Relaxed structures from a DFT study of the aqueous cleavage of the Si-N bond of Si(OH)-NH at a corner of the cage Si4(NH)6, whose other corners bear H (a cluster model of silicon nitride) by F⁻; 3 further explicit waters

They can include metastable forms and fragments. Learned potentials proposed many of the starting structures.

The reactants' complex (1 F, 16 H, 6 N, 4 O and 4 Si atoms, charge -1, singlet), relaxed in B3LYP-D4 in a continuum of water:
31
pbc="F F F"
O 2.228 1.367 0.93
Si 0.78 0.636 0.983
N 0.796 -0.972 0.336
Si -0.712 -1.825 0.375
N -1.292 -1.811 2.019
Si -1.403 -0.218 2.743
N -2.49 0.7 1.74
Si -2.03 0.788 0.06
N -1.816 -0.835 -0.568
N -0.439 1.5 0.058
N 0.151 0.57 2.597
F 3.225 1.348 -1.38
O -0.535 -0.591 -3.167
O 2.926 -1.181 -1.945
O 0.854 1.772 -2.499
H 2.683 1.388 0.02
H 1.368 -1.099 -0.508
H -0.611 -3.191 -0.17
H -0.866 -2.523 2.619
H -1.835 -0.311 4.15
H -3.477 0.489 1.907
H -3.022 1.54 -0.727
H -2.712 -1.29 -0.772
H -0.487 2.488 0.33
H 0.824 0.263 3.304
H -0.993 -0.698 -2.301
H 0.027 0.204 -3.031
H 3.098 -0.223 -1.733
H 3.653 -1.664 -1.527
H 0.328 1.733 -1.664
H 1.782 1.646 -2.178

The products' complex (1 F, 16 H, 6 N, 4 O and 4 Si atoms, charge -1, singlet), relaxed in B3LYP-D4 in a continuum of water:
31
pbc="F F F"
O -1.772 1.484 1.443
Si -2.026 1.054 -0.063
N -2.578 -0.56 -0.352
Si -1.617 -1.775 -1.118
N -0.87 -1.069 -2.513
Si 0.21 0.23 -2.129
N 1.583 -0.453 -1.295
Si 1.4 -1.804 -0.221
N -0.271 -2.224 -0.124
N 1.915 -1.374 1.381
N -0.638 1.298 -1.072
F -3.23 2.019 -0.652
O 2.516 1.846 0.363
O -0.362 -0.339 2.894
O 0.404 2.901 1.852
H -0.454 2.39 1.69
H -3.43 -0.847 0.13
H -2.492 -2.92 -1.446
H -1.501 -0.902 -3.299
H 0.711 0.908 -3.342
H 2.439 -0.485 -1.854
H 2.222 -2.927 -0.744
H -0.551 -2.476 0.826
H 2.636 -0.654 1.441
H -0.067 2.077 -0.736
H 2.172 -2.141 2.005
H 2.175 1.088 -0.157
H 1.741 2.184 0.869
H -0.875 0.304 2.334
H 0.392 -0.637 2.335
H 0.219 3.803 1.553

An intermediate (1 F, 16 H, 6 N, 4 O and 4 Si atoms, charge -1, singlet), relaxed in B3LYP-D4 in a continuum of water:
31
pbc="F F F"
O -0.398 2.543 -1.215
Si 0.16 0.989 -0.875
N 0.195 -0.297 -2.096
Si 0.059 -1.927 -1.548
N 1.211 -2.107 -0.214
Si 0.899 -1.082 1.176
N -0.747 -1.345 1.668
Si -1.889 -1.034 0.386
N -1.547 -2.147 -0.909
N -1.521 0.537 -0.23
N 1.025 0.564 0.628
F 1.779 1.571 -1.542
O 3.491 -0.654 -1.372
O 0.15 2.219 2.758
O -2.414 2.364 1.629
H 0.284 3.091 -1.629
H 0.978 -0.192 -2.742
H 0.372 -2.921 -2.593
H 1.399 -3.084 0.034
H 1.856 -1.361 2.264
H -0.991 -0.931 2.571
H -3.278 -1.169 0.874
H -1.795 -3.123 -0.731
H -2.186 0.784 -0.97
H 2.002 0.854 0.558
H -2.07 1.713 0.937
H 3.007 0.187 -1.494
H 2.809 -1.249 -0.982
H 0.485 1.635 2.028
H -0.78 2.378 2.485
H -2.545 3.193 1.147

An intermediate (1 F, 16 H, 6 N, 4 O and 4 Si atoms, charge -1, singlet), relaxed in B3LYP-D4 in a continuum of water:
31
pbc="F F F"
O 2.831 0.578 -0.565
Si 1.753 0.267 0.685
N 0.853 -1.246 0.821
Si -0.795 -1.214 1.38
N -0.869 -0.131 2.744
Si -0.338 1.51 2.476
N -1.384 2.104 1.213
Si -1.347 1.14 -0.214
N -1.784 -0.482 0.153
N 0.397 1.017 -0.639
N 1.286 1.467 1.879
F 3.057 -0.326 1.657
O 1.028 -2.585 -1.74
O -2.256 -1.385 -2.779
O 0.141 -0.468 -3.025
H 3.739 0.33 -0.338
H 1.408 -1.915 1.362
H -1.255 -2.573 1.724
H -1.761 -0.183 3.246
H -0.435 2.332 3.698
H -1.38 3.114 1.053
H -2.109 1.726 -1.329
H -1.986 -1.035 -0.69
H 0.778 1.943 -0.861
H 1.975 1.512 2.633
H 0.468 0.469 -1.533
H 0.73 -1.809 -2.312
H 0.975 -2.199 -0.836
H -1.322 -0.993 -2.942
H -2.871 -0.673 -3.004
H 0.474 -0.294 -3.916

A reactant or product on its own (10 H, 6 N, 1 O and 4 Si atoms, singlet), relaxed in B3LYP-D4 in a continuum of water:
21
pbc="F F F"
O -0.471 0.49 3.13
Si -0.178 0.28 1.53
N -0.649 1.654 0.571
Si -0.497 1.411 -1.148
N 1.178 1.017 -1.428
Si 1.766 -0.372 -0.566
N 0.74 -1.706 -1.033
Si -0.952 -1.467 -0.688
N -1.4 -0.021 -1.558
N -1.098 -1.107 1.015
N 1.479 -0.026 1.129
H -0.123 1.284 3.564
H -1.54 2.064 0.862
H -0.935 2.589 -1.921
H 1.811 1.819 -1.364
H 3.19 -0.665 -0.81
H 1.114 -2.621 -0.771
H -1.772 -2.63 -1.077
H -1.519 -0.163 -2.565
H -2.061 -1.134 1.363
H 1.919 -0.696 1.766

A reactant or product on its own (1 F, 11 H, 6 N, 1 O and 4 Si atoms, singlet), relaxed in B3LYP-D4 in a continuum of water:
23
pbc="F F F"
N -1.529 -1.672 0.723
Si -0.966 -0.281 1.638
N -1.378 1.158 0.774
Si -0.366 1.906 -0.422
N 1.239 1.896 0.226
Si 1.86 0.329 0.619
N 0.755 -0.36 1.768
N 1.861 -0.522 -0.899
Si 0.571 -0.53 -2.018
O -0.418 -1.826 -1.857
F 1.135 -0.721 -3.523
N -0.246 0.964 -1.879
H -2.538 -1.681 0.55
H -1.291 -2.576 1.141
H -1.584 -0.269 2.986
H -2.38 1.354 0.714
H -0.891 3.248 -0.732
H 1.361 2.571 0.986
H 3.218 0.335 1.193
H 1.108 -1.134 2.334
H 2.397 -1.393 -0.881
H -0.856 -1.84 -0.953
H -1.063 1.043 -2.489
